Relaxed point defects in Be2Ge2As3P (C2)

Each is one defect in a periodic cell, named by the atoms that it adds and removes. Nearby atoms may have rearranged, and its site needn't be the most stable one. Unless it was free, the lattice is the bulk crystal's, which may come from another functional.

One P vacancy (As18Be12Ge12P5, charge +1), loosely relaxed in r2SCAN:
47
Lattice="5.9919 8.0244 -0.0083 5.9919 -8.0244 -0.0083 4.7479 0 -9.5721" pbc="T T T"
As 10.716 -3.902 -9.554
As 10.698 1.456 -9.565
Be 14.872 -0.237 -9.241
Be 8.965 -2.629 -8.939
Be 8.893 2.694 -8.916
As 7.267 -4.029 -8.555
As 13.184 -1.396 -8.511
As 7.069 1.333 -8.465
Ge 11.318 -0.046 -7.76
Ge 11.335 5.236 -7.766
Ge 11.039 -5.435 -7.671
P 9.553 -1.48 -7.188
P 9.553 3.829 -7.189
Ge 8.067 -5.437 -6.711
Ge 7.788 -0.045 -6.614
Ge 7.771 5.236 -6.614
As 5.927 -1.402 -5.864
As 12.038 1.337 -5.912
As 11.838 -4.031 -5.826
Be 10.211 2.695 -5.459
Be 10.14 -2.63 -5.436
Be 4.236 -0.246 -5.132
As 8.396 -3.907 -4.819
As 8.409 1.459 -4.81
As 8.324 6.761 -4.787
Be 12.571 0.033 -4.158
Be 6.604 2.69 -4.156
Be 6.59 -2.701 -4.138
As 10.848 -1.345 -3.741
As 4.855 1.316 -3.737
As 10.844 3.98 -3.729
Ge 8.931 -5.414 -2.999
Ge 8.937 -0.078 -2.99
Ge 8.945 5.265 -2.956
P 7.179 -6.854 -2.403
P 7.182 -1.514 -2.403
P 7.177 3.836 -2.403
Ge 5.43 -5.408 -1.806
Ge 5.423 -0.079 -1.815
Ge 5.413 5.269 -1.845
As 3.512 -1.347 -1.064
As 9.505 1.321 -1.067
As 3.518 3.978 -1.078
Be 7.777 -2.694 -0.665
Be 1.787 0.033 -0.647
Be 7.751 2.692 -0.649
As 6.032 6.766 -0.017

One P vacancy (As18Be12Ge12P5, charge -1), relaxed in r2SCAN:
47
Lattice="5.9919 8.0244 -0.0083 5.9919 -8.0244 -0.0083 4.7479 0 -9.5721" pbc="T T T"
As 10.773 6.822 -9.571
As 10.79 -3.941 -9.505
Be 14.892 -0.124 -9.144
Be 8.975 -2.724 -8.915
Be 9 2.685 -8.924
As 13.193 -1.348 -8.491
As 7.269 1.365 -8.536
As 7.261 -4.1 -8.442
Ge 11.351 5.253 -7.777
Ge 11.099 -5.735 -7.735
Ge 11.291 -0.035 -7.717
P 9.555 -1.528 -7.19
P 9.555 3.863 -7.188
Ge 7.816 -0.036 -6.661
Ge 8.002 -5.73 -6.649
Ge 7.752 5.246 -6.604
As 11.843 -4.108 -5.937
As 5.919 -1.352 -5.881
As 11.84 1.365 -5.841
Be 10.133 -2.725 -5.461
Be 10.108 2.686 -5.449
Be 4.216 -0.136 -5.224
As 8.322 -3.941 -4.868
As 8.326 1.455 -4.793
As 8.327 6.816 -4.812
Be 6.599 -2.674 -4.15
Be 12.531 0.052 -4.158
Be 6.561 2.727 -4.169
As 10.838 -1.374 -3.759
As 10.838 3.994 -3.761
As 4.835 1.351 -3.739
Ge 8.916 -5.358 -3.009
Ge 8.948 -0.058 -2.99
Ge 8.951 5.299 -2.982
P 7.179 -6.821 -2.402
P 7.184 -1.493 -2.402
P 7.179 3.87 -2.404
Ge 5.443 -5.354 -1.796
Ge 5.412 -0.062 -1.815
Ge 5.406 5.299 -1.826
As 9.524 1.357 -1.064
As 3.52 -1.376 -1.047
As 3.524 3.991 -1.044
Be 7.767 -2.67 -0.649
Be 1.827 0.052 -0.645
Be 7.794 2.731 -0.634
As 6.033 1.454 -0.013

One As vacancy (As17Be12Ge12P6, charge +1), relaxed in r2SCAN:
47
Lattice="5.9919 8.0244 -0.0083 5.9919 -8.0244 -0.0083 4.7479 0 -9.5721" pbc="T T T"
Be 14.924 -0.046 -8.941
Be 8.944 2.653 -8.891
Be 8.701 -2.487 -8.808
As 7.194 1.296 -8.553
As 13.172 -1.406 -8.51
As 13.214 3.94 -8.541
Ge 11.206 -5.395 -8.063
Ge 11.306 -0.051 -7.777
Ge 11.304 5.257 -7.771
P 9.562 -6.871 -7.238
P 9.548 -1.466 -7.155
P 9.555 3.826 -7.142
Ge 7.805 -5.451 -6.608
Ge 7.74 -0.052 -6.591
Ge 7.761 5.244 -6.597
As 11.82 -4.083 -6.002
As 5.878 -1.405 -5.847
As 11.901 1.29 -5.845
Be 10.147 -2.701 -5.464
Be 4.17 -0.019 -5.46
Be 10.181 2.656 -5.396
As 8.369 -3.921 -4.801
As 8.37 1.463 -4.801
As 8.369 6.798 -4.801
Be 6.555 2.655 -4.202
Be 6.589 -2.703 -4.137
Be 12.565 -0.021 -4.142
As 10.861 -1.406 -3.754
As 4.838 1.289 -3.757
As 4.915 -4.08 -3.595
Ge 8.932 -5.452 -2.997
Ge 9.001 -0.05 -3.01
Ge 8.972 5.246 -3.003
P 7.183 3.825 -2.458
P 7.176 -6.869 -2.368
P 7.195 -1.47 -2.446
Ge 5.432 -0.053 -1.828
Ge 5.432 5.257 -1.828
Ge 5.532 -5.398 -1.542
As 3.559 -1.396 -1.095
As 3.527 3.937 -1.062
As 9.545 1.296 -1.047
Be 8.029 -2.495 -0.793
Be 1.808 -0.044 -0.659
Be 7.793 2.654 -0.707
As 5.994 1.462 -0.015
As 5.994 6.766 -0.013

One As vacancy (As17Be12Ge12P6, charge -1), relaxed in r2SCAN:
47
Lattice="5.9919 8.0244 -0.0083 5.9919 -8.0244 -0.0083 4.7479 0 -9.5721" pbc="T T T"
As 10.7 -3.895 -9.534
As 10.739 1.391 -9.545
As 10.716 6.8 -9.519
Be 9.159 2.806 -8.965
Be 8.962 -2.668 -8.866
Be 14.925 0.026 -8.874
As 13.209 -1.378 -8.518
As 13.205 3.964 -8.513
Ge 11.587 -5.652 -7.977
Ge 11.297 -0.133 -7.707
Ge 11.342 5.294 -7.7
P 9.594 -6.813 -7.197
P 9.537 3.854 -7.151
P 9.55 -1.539 -7.116
Ge 7.782 0.103 -6.992
Ge 7.793 -5.459 -6.599
Ge 7.726 5.253 -6.579
As 5.984 -1.293 -5.866
As 5.875 3.868 -5.923
As 11.858 1.306 -5.828
Be 10.182 -2.747 -5.461
Be 4.165 -0.01 -5.482
Be 10.092 2.661 -5.415
As 8.324 1.399 -4.865
As 8.35 -3.913 -4.79
As 8.361 6.802 -4.789
Be 6.606 2.68 -4.171
Be 6.576 -2.639 -4.146
Be 12.559 -0.014 -4.118
As 4.855 1.296 -3.75
As 10.834 -1.41 -3.737
As 10.818 4.005 -3.745
Ge 8.949 -5.432 -2.988
Ge 8.933 -0.053 -3.029
Ge 8.923 5.299 -2.955
P 7.142 -6.803 -2.366
P 7.177 -1.496 -2.4
P 7.167 3.844 -2.39
Ge 5.364 -5.357 -1.783
Ge 5.39 -0.073 -1.828
Ge 5.398 5.274 -1.789
As 9.501 1.282 -1.068
As 9.452 -4.066 -1.038
As 3.487 -1.337 -0.99
Be 1.687 -0.085 -0.777
Be 7.77 2.672 -0.651
Be 7.707 -2.668 -0.647

One Be vacancy (As18Be11Ge12P6, charge -2), loosely relaxed in r2SCAN:
47
Lattice="5.9919 8.0244 -0.0083 5.9919 -8.0244 -0.0083 4.7479 0 -9.5721" pbc="T T T"
As 10.743 1.432 -9.562
As 10.74 6.797 -9.574
Be 8.958 -2.672 -8.933
Be 14.95 0.023 -8.91
Be 8.955 2.674 -8.911
As 13.226 -1.392 -8.516
As 7.219 1.291 -8.506
As 13.194 3.995 -8.539
Ge 11.267 -5.458 -7.782
Ge 11.332 -0.081 -7.758
Ge 11.324 5.312 -7.717
P 9.545 -6.872 -7.152
P 9.566 -1.515 -7.189
P 9.549 3.847 -7.189
Ge 7.818 -5.419 -6.65
Ge 7.758 -0.129 -6.591
Ge 7.771 5.267 -6.553
As 11.91 1.304 -5.852
As 5.874 3.933 -5.856
As 5.784 -1.277 -5.809
Be 10.149 -2.691 -5.452
Be 10.156 2.674 -5.459
As 8.355 -3.909 -4.799
As 8.37 1.433 -4.809
As 8.481 6.809 -4.826
Be 6.573 -2.65 -4.17
Be 12.637 -0.026 -4.159
Be 6.547 2.63 -4.12
As 10.868 -1.382 -3.752
As 4.818 1.2 -3.822
As 10.834 3.975 -3.744
Ge 9 -5.445 -3.003
Ge 8.953 -0.077 -2.994
Ge 8.906 5.277 -3.009
P 7.201 -6.856 -2.408
P 7.18 -1.502 -2.405
P 7.165 3.815 -2.396
Ge 5.423 -5.425 -1.832
Ge 5.412 -0.037 -1.845
Ge 5.416 5.269 -1.81
As 3.524 -1.379 -1.071
As 9.512 1.294 -1.069
As 3.511 3.973 -1.058
Be 7.776 -2.661 -0.669
Be 1.792 0.003 -0.657
Be 7.769 2.674 -0.659
As 6.001 -3.903 -0.022

One Ge vacancy (As18Be12Ge11P6, charge -4), loosely relaxed in r2SCAN:
47
Lattice="5.9919 8.0244 -0.0083 5.9919 -8.0244 -0.0083 4.7479 0 -9.5721" pbc="T T T"
As 10.74 1.453 -9.566
As 10.741 6.798 -9.571
As 10.824 -4.031 -9.454
Be 9.058 -2.709 -8.961
Be 8.874 2.602 -8.907
Be 14.944 0.019 -8.838
As 7.257 -4.066 -8.495
As 13.212 -1.398 -8.527
As 7.008 1.432 -8.445
Ge 11.317 -0.099 -7.764
Ge 11.318 5.257 -7.76
P 9.666 -6.798 -7.205
P 9.58 -1.548 -7.176
P 9.51 3.856 -7.202
Ge 7.795 -0.031 -6.75
Ge 7.868 -5.539 -6.625
Ge 7.686 5.241 -6.537
As 5.857 3.847 -5.998
As 5.926 -1.358 -5.864
As 11.849 1.314 -5.858
Be 10.228 -2.743 -5.458
Be 4.163 0.031 -5.494
Be 10.098 2.684 -5.472
As 8.369 -3.929 -4.818
As 8.333 1.432 -4.823
As 8.401 6.83 -4.8
Be 6.581 -2.678 -4.159
Be 6.573 2.762 -4.175
Be 12.576 0.01 -4.149
As 10.849 -1.401 -3.754
As 10.823 3.963 -3.777
As 4.869 1.32 -3.743
Ge 8.933 -5.428 -2.986
Ge 8.955 -0.051 -2.997
Ge 8.946 5.298 -2.982
P 7.152 -6.846 -2.401
P 7.18 -1.503 -2.412
P 7.19 3.835 -2.381
Ge 5.436 -5.324 -1.762
Ge 5.409 -0.061 -1.819
Ge 5.405 5.261 -1.805
As 9.536 1.304 -1.06
As 3.501 -1.35 -1.035
As 3.484 3.965 -1.045
Be 7.685 -2.685 -0.661
Be 1.802 0.077 -0.613
Be 7.797 2.68 -0.648

One Ge vacancy (As18Be12Ge11P6, charge -2, atomic moments summing to 1.1 μB), loosely relaxed in r2SCAN:
47
Lattice="5.9919 8.0244 -0.0083 5.9919 -8.0244 -0.0083 4.7479 0 -9.5721" pbc="T T T"
As 10.742 1.444 -9.571
As 10.739 6.806 -9.559
As 10.788 -3.942 -9.515
Be 8.983 -2.721 -8.902
Be 8.93 2.638 -8.901
Be 14.958 0.044 -8.837
As 13.227 -1.378 -8.522
As 13.214 3.939 -8.514
As 7.061 1.501 -8.43
Ge 11.316 -0.094 -7.76
Ge 11.328 5.269 -7.76
P 9.669 -6.715 -7.224
P 9.535 -1.502 -7.184
P 9.555 3.849 -7.179
Ge 7.752 -0.01 -6.681
Ge 7.831 -5.528 -6.621
Ge 7.737 5.234 -6.584
As 5.877 3.826 -6.043
As 5.893 -1.358 -5.851
As 11.851 1.301 -5.845
Be 10.176 -2.763 -5.511
Be 4.136 0.037 -5.523
Be 10.12 2.676 -5.438
As 8.353 -3.93 -4.821
As 8.352 1.422 -4.792
As 8.38 6.812 -4.809
Be 6.568 2.682 -4.195
Be 6.585 -2.677 -4.147
Be 12.574 -0.008 -4.148
As 10.863 -1.427 -3.771
As 4.841 1.292 -3.753
As 10.832 3.983 -3.731
Ge 8.942 -5.419 -2.989
Ge 8.962 -0.097 -2.991
Ge 8.936 5.301 -2.981
P 7.177 -6.856 -2.388
P 7.171 -1.518 -2.401
P 7.178 3.842 -2.429
Ge 5.431 -5.392 -1.767
Ge 5.409 -0.069 -1.817
Ge 5.423 5.276 -1.811
As 9.526 1.283 -1.058
As 3.532 3.967 -1.051
As 3.509 -1.358 -1.024
Be 7.783 2.667 -0.686
Be 7.771 -2.686 -0.643
Be 1.78 0.076 -0.586

One Ge vacancy (As18Be12Ge11P6, charge -3, atomic moments summing to 0.6 μB), loosely relaxed in r2SCAN:
47
Lattice="5.9919 8.0244 -0.0083 5.9919 -8.0244 -0.0083 4.7479 0 -9.5721" pbc="T T T"
As 10.736 1.441 -9.573
As 10.739 6.808 -9.564
As 10.821 -3.979 -9.442
Be 9.029 -2.704 -8.97
Be 8.89 2.609 -8.903
Be 14.955 0.038 -8.833
As 13.218 -1.374 -8.541
As 13.242 3.948 -8.526
As 7.01 1.484 -8.379
Ge 11.316 -0.091 -7.759
Ge 11.334 5.262 -7.769
P 9.683 -6.762 -7.2
P 9.562 -1.536 -7.197
P 9.543 3.849 -7.203
Ge 7.79 -0.041 -6.723
Ge 7.859 -5.536 -6.636
Ge 7.738 5.25 -6.593
As 5.884 3.862 -5.985
As 5.916 -1.369 -5.859
As 11.857 1.312 -5.85
Be 10.186 -2.754 -5.502
Be 4.139 0.008 -5.51
Be 10.117 2.688 -5.456
As 8.355 -3.935 -4.823
As 8.362 1.418 -4.82
As 8.375 6.811 -4.797
Be 6.578 2.67 -4.196
Be 6.579 -2.681 -4.149
Be 12.57 0.004 -4.141
As 10.861 -1.425 -3.763
As 4.843 1.286 -3.751
As 10.823 3.971 -3.744
Ge 8.937 -5.423 -2.986
Ge 8.96 -0.075 -3.005
Ge 8.938 5.303 -2.972
P 7.153 -6.834 -2.384
P 7.18 -1.506 -2.41
P 7.18 3.834 -2.423
Ge 5.404 -0.072 -1.819
Ge 5.412 5.261 -1.803
Ge 5.441 -5.326 -1.732
As 9.543 1.294 -1.068
As 3.481 -1.324 -1.021
As 3.492 3.968 -1.042
Be 7.704 -2.677 -0.66
Be 7.786 2.659 -0.675
Be 1.776 0.103 -0.586

One Ge vacancy (As18Be12Ge11P6, charge -1, atomic moments summing to 1.7 μB), loosely relaxed in r2SCAN:
47
Lattice="5.9919 8.0244 -0.0083 5.9919 -8.0244 -0.0083 4.7479 0 -9.5721" pbc="T T T"
As 10.714 1.443 -9.563
As 10.799 -3.938 -9.506
Be 8.991 -2.71 -8.909
Be 14.976 0.025 -8.93
Be 8.897 2.67 -8.891
As 13.233 -1.366 -8.517
As 7.044 1.437 -8.461
As 13.219 3.954 -8.533
Ge 11.316 -0.083 -7.763
Ge 11.325 5.268 -7.762
P 9.591 -6.861 -7.194
P 9.537 -1.493 -7.189
P 9.552 3.849 -7.176
Ge 7.751 -0.023 -6.662
Ge 7.827 -5.471 -6.624
Ge 7.75 5.247 -6.588
As 5.871 3.886 -5.986
As 11.877 1.301 -5.851
As 5.903 -1.376 -5.844
Be 10.169 -2.725 -5.495
Be 4.172 0.006 -5.454
Be 10.143 2.68 -5.442
As 8.364 -3.917 -4.808
As 8.367 1.433 -4.803
As 8.367 6.808 -4.8
Be 6.581 2.686 -4.189
Be 6.588 -2.68 -4.137
Be 12.574 -0.003 -4.15
As 10.861 -1.411 -3.764
As 4.855 1.303 -3.734
As 10.838 3.988 -3.725
Ge 8.941 -5.424 -2.986
Ge 8.957 -0.091 -3
Ge 8.943 5.298 -2.974
P 7.171 -6.854 -2.397
P 7.175 -1.51 -2.398
P 7.187 3.841 -2.43
Ge 5.437 -5.387 -1.764
Ge 5.411 -0.069 -1.814
Ge 5.423 5.262 -1.827
As 9.517 1.298 -1.079
As 3.524 3.975 -1.059
As 3.515 -1.358 -1.029
Be 7.772 -2.678 -0.653
Be 7.761 2.666 -0.677
Be 1.767 0.043 -0.622
As 5.997 6.78 -0.011

One interstitial P atom (As18Be12Ge12P7, charge +1), loosely relaxed in r2SCAN:
49
Lattice="5.9919 8.0244 -0.0083 5.9919 -8.0244 -0.0083 4.7479 0 -9.5721" pbc="T T T"
As 10.881 -3.978 -9.577
As 10.673 1.409 -9.571
As 10.675 6.821 -9.56
P 7.757 -2.106 -8.934
Be 14.913 0.032 -8.924
Be 8.917 2.682 -8.914
As 13.216 -1.364 -8.555
As 12.883 3.848 -8.581
Be 9.631 -2.634 -8.494
As 7.244 1.266 -8.529
Ge 11.366 -5.472 -7.74
Ge 11.446 0.028 -7.725
Ge 11.122 5.29 -7.717
P 9.544 -6.826 -7.193
P 9.424 3.824 -7.152
P 9.838 -1.381 -6.875
Ge 7.851 -5.325 -6.582
Ge 7.831 -0.138 -6.632
Ge 7.694 5.277 -6.628
As 5.885 -1.377 -5.844
As 11.934 1.422 -5.843
As 5.872 3.934 -5.816
Be 4.132 0.003 -5.457
Be 10.102 2.678 -5.445
Be 10.239 -2.684 -5.267
As 8.301 6.817 -4.876
As 8.388 -3.818 -4.761
As 8.342 1.423 -4.799
Be 6.558 -2.653 -4.135
Be 12.568 0.064 -4.145
Be 6.557 2.625 -4.14
As 10.816 3.991 -3.775
As 10.886 -1.338 -3.662
As 4.807 1.279 -3.735
Ge 8.84 5.201 -3.166
Ge 8.925 -5.394 -2.979
Ge 8.935 -0.073 -2.989
P 7.101 -6.755 -2.421
P 7.17 -1.519 -2.405
P 7.107 3.831 -2.443
Ge 5.326 -5.367 -1.83
Ge 5.406 -0.1 -1.824
Ge 5.407 5.305 -1.774
As 3.264 -1.237 -1.421
As 9.471 1.3 -1.067
As 3.528 3.984 -1.055
Be 7.683 2.585 -0.794
Be 7.813 -2.654 -0.69
Be 1.63 0.123 -0.682

One interstitial P atom (As18Be12Ge12P7, charge +3), loosely relaxed in r2SCAN:
49
Lattice="5.9919 8.0244 -0.0083 5.9919 -8.0244 -0.0083 4.7479 0 -9.5721" pbc="T T T"
As 10.769 -3.876 -9.577
Be 14.934 0.054 -9.07
Be 8.994 -2.667 -8.912
Be 9.006 2.68 -8.95
As 7.325 -4.11 -8.57
As 7.295 1.299 -8.556
As 13.173 -1.406 -8.523
Ge 11.447 -5.389 -7.818
Ge 11.304 -0.032 -7.77
Ge 11.409 5.162 -7.791
P 9.566 -6.741 -7.205
P 9.576 -1.5 -7.198
P 9.568 3.807 -7.195
P 9.594 7.082 -7.21
Ge 7.69 -5.387 -6.563
Ge 7.847 -0.031 -6.624
Ge 7.735 5.171 -6.591
As 5.981 -1.403 -5.87
As 11.849 1.295 -5.834
As 5.835 3.919 -5.807
Be 10.155 -2.663 -5.476
Be 10.141 2.681 -5.438
Be 4.197 0.049 -5.327
As 8.383 -3.874 -4.812
As 8.371 1.453 -4.791
As 8.31 6.752 -4.773
Be 6.581 -2.678 -4.089
Be 12.563 0.047 -4.133
Be 6.608 2.664 -4.123
As 10.875 -1.381 -3.769
As 10.859 3.973 -3.754
As 4.861 1.325 -3.692
Ge 8.939 -5.401 -2.99
Ge 8.971 -0.088 -3.024
Ge 8.988 5.248 -2.95
P 7.197 -6.837 -2.409
P 7.2 -1.497 -2.411
P 7.201 3.839 -2.411
Ge 5.412 5.246 -1.872
Ge 5.458 -5.393 -1.831
Ge 5.423 -0.089 -1.804
As 9.534 1.327 -1.136
As 3.541 3.97 -1.066
As 3.526 -1.385 -1.05
Be 7.818 -2.677 -0.73
Be 1.84 0.05 -0.682
Be 7.788 2.666 -0.695
As 6.028 1.45 -0.032
As 6.095 6.754 -0.042

One interstitial P atom (As18Be12Ge12P7, charge -1), loosely relaxed in r2SCAN:
49
Lattice="5.9919 8.0244 -0.0083 5.9919 -8.0244 -0.0083 4.7479 0 -9.5721" pbc="T T T"
As 10.816 1.444 -9.469
Be 15.005 -0.143 -9.214
Be 9.011 -2.741 -8.895
Be 9.046 2.686 -8.898
As 7.375 1.252 -8.655
As 13.266 -1.357 -8.506
As 7.384 -4.253 -8.425
P 9.556 -6.433 -8.228
Ge 11.527 -5.339 -8.119
Ge 11.405 5.2 -7.79
Ge 11.36 -0.086 -7.698
P 9.549 -1.519 -7.187
P 9.555 3.87 -7.19
Ge 7.736 -0.084 -6.681
Ge 7.716 5.212 -6.595
Ge 7.577 -5.362 -6.252
P 9.545 -6.447 -6.142
As 11.751 -4.223 -5.952
As 5.844 -1.372 -5.868
As 11.72 1.245 -5.722
Be 10.094 -2.739 -5.479
Be 10.055 2.689 -5.476
Be 4.102 -0.162 -5.164
As 8.284 1.449 -4.911
As 8.299 6.691 -4.734
As 8.249 -3.742 -4.612
Be 6.526 2.587 -4.156
Be 6.482 -2.557 -4.058
Be 12.546 -0.043 -4.098
As 10.851 -1.461 -3.783
As 10.803 3.993 -3.798
As 4.85 1.233 -3.555
Ge 8.933 -0.069 -3.166
Ge 8.937 -5.387 -2.928
Ge 8.898 5.194 -2.944
P 7.178 -6.855 -2.403
P 7.181 -1.408 -2.404
P 7.175 3.708 -2.398
Ge 5.422 -5.384 -1.883
Ge 5.455 5.198 -1.858
Ge 5.421 -0.073 -1.645
As 9.509 1.239 -1.259
As 3.503 -1.462 -1.018
As 3.555 3.99 -1.01
Be 7.881 -2.553 -0.745
Be 1.805 -0.041 -0.701
Be 7.827 2.582 -0.645
As 6.109 -3.732 -0.201
As 6.055 6.695 -0.064

One interstitial P atom (As18Be12Ge12P7, charge -3), loosely relaxed in r2SCAN:
49
Lattice="5.9919 8.0244 -0.0083 5.9919 -8.0244 -0.0083 4.7479 0 -9.5721" pbc="T T T"
As 10.755 1.463 -9.538
Be 14.904 0.041 -9.085
Be 9.104 -2.723 -8.963
Be 8.943 2.666 -8.904
As 7.467 -4.19 -8.63
As 13.256 -1.371 -8.479
As 7.239 1.246 -8.549
Ge 11.33 -5.499 -7.795
Ge 11.377 -0.049 -7.731
Ge 10.622 5.87 -7.541
P 9.587 -6.973 -7.303
P 6.802 -2.525 -7.202
P 9.658 -1.503 -7.227
P 9.493 3.826 -7.19
Ge 7.92 -5.471 -6.648
Ge 7.765 -0.205 -6.64
Ge 7.685 5.168 -6.57
Be 4.074 -0.575 -6.022
As 11.956 1.355 -5.851
As 5.796 3.882 -5.832
Be 10.14 -2.672 -5.494
Be 10.235 2.76 -5.462
As 6.021 -0.827 -5.074
As 8.474 1.524 -4.879
As 8.354 -3.86 -4.807
As 8.343 6.736 -4.828
Be 12.608 0.026 -4.152
Be 6.643 2.623 -4.153
Be 6.649 -2.616 -3.962
As 10.857 -1.368 -3.828
As 4.926 1.181 -3.785
As 4.93 -3.997 -3.738
Ge 8.958 -0.043 -3.06
Ge 9.045 -5.404 -2.974
Ge 8.974 5.276 -2.985
P 7.177 3.843 -2.457
P 7.236 -6.827 -2.43
P 7.276 -1.508 -2.242
Ge 5.397 5.289 -1.892
Ge 5.448 -5.422 -1.84
Ge 5.468 -0.06 -1.777
As 9.454 1.34 -1.149
As 3.544 -1.392 -1.035
As 3.547 4.002 -1.02
Be 1.778 -0.003 -0.694
Be 7.737 2.684 -0.733
Be 7.878 -2.655 -0.569
As 5.907 6.857 -0.192
As 6.12 -3.929 -0.031

One interstitial P atom (As18Be12Ge12P7, charge +2, atomic moments summing to 0.5 μB), loosely relaxed in r2SCAN:
49
Lattice="5.9919 8.0244 -0.0083 5.9919 -8.0244 -0.0083 4.7479 0 -9.5721" pbc="T T T"
Be 14.843 -0.001 -9.137
Be 8.989 -2.669 -8.91
Be 8.992 2.685 -8.933
As 13.132 -1.409 -8.578
As 13.281 3.94 -8.57
As 7.284 1.282 -8.543
Ge 11.467 -5.356 -7.815
Ge 11.3 -0.058 -7.784
Ge 11.396 5.213 -7.77
P 9.702 7.298 -7.273
P 9.58 -6.683 -7.207
P 9.568 -1.505 -7.191
P 9.569 3.84 -7.193
Ge 7.673 -5.377 -6.57
Ge 7.834 -0.058 -6.606
Ge 7.778 5.263 -6.614
As 6.017 -1.426 -5.802
As 11.853 1.27 -5.839
As 5.894 3.968 -5.822
Be 10.158 -2.674 -5.475
Be 10.149 2.684 -5.451
Be 4.248 -0.032 -5.25
As 8.393 -3.901 -4.792
As 8.384 1.447 -4.796
As 8.35 6.761 -4.741
Be 6.613 -2.717 -4.073
Be 12.573 0.015 -4.131
Be 6.622 2.671 -4.141
As 10.863 -1.389 -3.774
As 10.857 3.969 -3.751
As 4.885 1.329 -3.689
Ge 8.946 -5.424 -2.98
Ge 8.964 -0.1 -3.021
Ge 8.973 5.243 -2.944
P 7.194 -6.86 -2.408
P 7.196 -1.506 -2.409
P 7.197 3.816 -2.409
Ge 5.404 5.228 -1.884
Ge 5.45 -5.413 -1.84
Ge 5.424 -0.098 -1.805
As 9.51 1.337 -1.149
As 3.525 3.964 -1.064
As 3.526 -1.391 -1.043
Be 7.783 -2.699 -0.729
Be 1.828 0.034 -0.677
Be 7.766 2.665 -0.678
As 6.057 6.758 -0.072
As 6.004 -3.893 -0.026
As 6.004 1.444 -0.024

One interstitial As atom (As19Be12Ge12P6, charge +1), loosely relaxed in r2SCAN:
49
Lattice="5.9919 8.0244 -0.0083 5.9919 -8.0244 -0.0083 4.7479 0 -9.5721" pbc="T T T"
Be 8.942 2.662 -8.96
Be 8.825 -2.59 -8.875
Be 15.019 0.02 -8.94
As 11.054 -3.44 -8.47
As 13.272 -1.357 -8.507
As 7.231 1.274 -8.52
As 13.219 3.936 -8.51
Ge 11.32 -0.077 -7.776
Ge 11.323 5.266 -7.776
Ge 11.386 -5.599 -7.493
P 9.541 3.828 -7.27
P 9.523 -6.927 -7.132
P 9.539 -1.504 -7.144
Ge 7.785 -5.447 -6.579
Ge 7.772 -0.061 -6.574
Ge 7.807 5.237 -6.576
As 11.869 1.28 -5.862
As 5.884 -1.389 -5.85
Be 10.104 2.645 -5.592
As 5.969 3.926 -5.635
Be 10.167 -2.71 -5.42
Be 4.153 -0.041 -5.401
As 8.368 -3.923 -4.796
As 8.371 1.467 -4.798
As 8.362 6.766 -4.791
Be 6.571 -2.703 -4.173
Be 12.574 -0.034 -4.177
Be 6.635 2.632 -3.992
As 10.773 3.941 -3.948
As 10.851 -1.394 -3.745
As 4.862 1.281 -3.728
Ge 8.945 -5.444 -3.01
Ge 8.968 -0.057 -3.026
Ge 8.921 5.235 -3.014
P 7.202 -1.488 -2.463
P 7.203 -6.912 -2.447
P 7.19 3.824 -2.319
Ge 5.351 -5.563 -2.078
Ge 5.412 -0.075 -1.819
Ge 5.406 5.264 -1.813
As 5.672 -3.428 -1.065
As 3.454 -1.353 -1.088
As 9.509 1.276 -1.072
As 3.504 3.942 -1.081
Be 7.898 -2.575 -0.736
Be 1.708 0.026 -0.651
Be 7.787 2.655 -0.628
As 5.99 1.432 -0.009
As 5.992 6.776 -0.01

One interstitial As atom (As19Be12Ge12P6, charge +3), loosely relaxed in r2SCAN:
49
Lattice="5.9919 8.0244 -0.0083 5.9919 -8.0244 -0.0083 4.7479 0 -9.5721" pbc="T T T"
As 10.753 6.786 -9.573
As 10.743 -3.869 -9.541
As 10.622 1.355 -9.536
Be 8.975 -2.65 -8.952
Be 14.986 -0.058 -8.895
Be 8.909 2.752 -8.851
As 13.077 1.422 -8.763
As 13.153 -1.45 -8.49
As 7.219 1.306 -8.531
As 7.215 -3.985 -8.428
Ge 11.334 -5.403 -7.764
Ge 11.226 5.297 -7.73
Ge 11.183 -0.223 -7.636
P 9.57 -6.813 -7.135
P 9.41 -1.593 -7.115
P 9.511 3.852 -7.127
Ge 7.719 -0.061 -6.605
Ge 7.764 5.276 -6.517
Ge 7.831 -5.361 -6.411
As 11.842 -4.056 -5.835
As 5.858 -1.371 -5.829
As 11.85 1.309 -5.807
Be 10.132 -2.689 -5.401
Be 4.131 -0.002 -5.419
Be 10.115 2.673 -5.425
As 8.326 1.451 -4.815
As 8.338 6.837 -4.767
As 8.362 -3.843 -4.651
Be 6.557 2.67 -4.152
Be 6.539 -2.65 -4.116
Be 12.56 0.027 -4.104
As 10.851 -1.367 -3.75
As 10.818 3.993 -3.755
As 4.843 1.31 -3.736
Ge 8.869 -0.149 -3.102
Ge 8.953 5.324 -2.991
Ge 8.958 -5.429 -2.923
P 7.139 3.93 -2.487
P 7.171 -6.838 -2.378
P 7.147 -1.526 -2.385
Ge 5.391 -0.097 -1.864
Ge 5.51 -5.299 -1.83
Ge 5.371 5.307 -1.812
As 9.622 1.266 -1.255
As 3.487 -1.358 -1.039
As 3.528 3.976 -1.021
Be 7.765 2.837 -0.854
Be 7.771 -2.691 -0.678
Be 1.766 0.022 -0.644
